Relaxed structures: Im-3m Fe(100) on Pnma SrRuO3(010)

4 cells of Fe(100) on 1 of SrRuO3(010), with [010] along [100]; the film is strained by −2.5% and −3.1% in the plane and +3.1% along its normal. The learned potential PET-MAD placed the film on the substrate, for up to three pairs of terminations. DFT then relaxed up to 6 Å on each side of the interface, with the rest of the substrate held and the rest of the film rigid, and the same atoms of each slab alone.

The interface (Fe36O18Ru6Sr6), relaxed in r2SCAN+rVV10:
66
Lattice="5.5315 0 0 0 5.5681 0 0 0 38.4" pbc="T T F"
Sr 2.642 0.018 7.469
Sr 5.408 2.766 7.469
O 2.786 3.092 7.469
O 0.02 5.261 7.469
O 3.987 1.23 9.206
O 1.221 1.554 9.206
Ru 0 0 9.431
Ru 2.766 2.784 9.431
O 4.31 4.014 9.656
O 1.545 4.338 9.656
O 5.511 0.307 11.393
O 2.745 2.476 11.393
Sr 0.124 2.802 11.393
Sr 2.889 5.55 11.393
O 4.325 4.003 13.141
O 1.559 4.349 13.141
Ru 0.006 0.006 13.365
Ru 2.772 2.778 13.365
O 3.969 1.209 13.551
O 1.203 1.576 13.551
O 2.781 3.001 15.278
O 0.015 5.352 15.278
Sr 2.679 0.004 15.374
Sr 5.445 2.78 15.374
O 3.974 1.227 17.229
O 1.208 1.557 17.228
O 4.337 3.979 17.37
O 1.571 4.373 17.37
Ru 5.518 0 17.5
Ru 2.752 2.784 17.5
Fe 1.361 1.417 19.198
Fe 4.127 1.368 19.198
Fe 1.413 4.198 19.262
Fe 4.178 4.155 19.262
Fe 0.013 0.014 20.748
Fe 2.779 2.771 20.747
Fe 2.779 0.013 20.781
Fe 0.013 2.771 20.781
Fe 1.399 1.393 22.243
Fe 4.165 1.391 22.243
Fe 1.403 4.177 22.231
Fe 4.168 4.175 22.23
Fe 0.022 2.786 23.728
Fe 2.787 2.787 23.729
Fe 0.022 5.566 23.729
Fe 2.787 5.566 23.728
Fe 1.406 1.392 25.209
Fe 4.172 1.392 25.209
Fe 1.406 4.176 25.209
Fe 4.172 4.176 25.209
Fe 0.023 0 26.681
Fe 2.789 0 26.681
Fe 0.023 2.784 26.681
Fe 2.789 2.784 26.681
Fe 1.406 1.392 28.153
Fe 4.172 1.392 28.153
Fe 1.406 4.176 28.153
Fe 4.172 4.176 28.153
Fe 0.023 0 29.624
Fe 2.789 0 29.624
Fe 0.023 2.784 29.624
Fe 2.789 2.784 29.624
Fe 1.406 1.392 31.096
Fe 4.172 1.392 31.096
Fe 1.406 4.176 31.096
Fe 4.172 4.176 31.096

The strained slab of Im-3m Fe(100) alone (Fe36), relaxed in r2SCAN+rVV10:
36
Lattice="5.5315 0 0 0 5.5681 0 0 0 25.6" pbc="T T F"
Fe 1.301 1.393 6.904
Fe 4.067 1.393 6.904
Fe 1.301 4.177 6.904
Fe 4.067 4.177 6.904
Fe 2.684 0.001 8.352
Fe 5.449 0.001 8.352
Fe 2.684 2.785 8.352
Fe 5.449 2.785 8.352
Fe 1.301 1.393 9.845
Fe 4.067 1.393 9.845
Fe 1.301 4.177 9.845
Fe 4.067 4.177 9.845
Fe 2.684 0.001 11.321
Fe 5.449 0.001 11.321
Fe 2.684 2.785 11.321
Fe 5.449 2.785 11.321
Fe 1.301 1.393 12.8
Fe 4.067 1.393 12.8
Fe 1.301 4.177 12.8
Fe 4.067 4.177 12.8
Fe 2.684 0.001 14.272
Fe 5.449 0.001 14.272
Fe 2.684 2.785 14.272
Fe 5.449 2.785 14.272
Fe 1.301 1.393 15.743
Fe 4.067 1.393 15.743
Fe 1.301 4.177 15.743
Fe 4.067 4.177 15.743
Fe 2.684 0.001 17.215
Fe 5.449 0.001 17.215
Fe 2.684 2.785 17.215
Fe 5.449 2.785 17.215
Fe 1.301 1.393 18.686
Fe 4.067 1.393 18.686
Fe 1.301 4.177 18.686
Fe 4.067 4.177 18.686
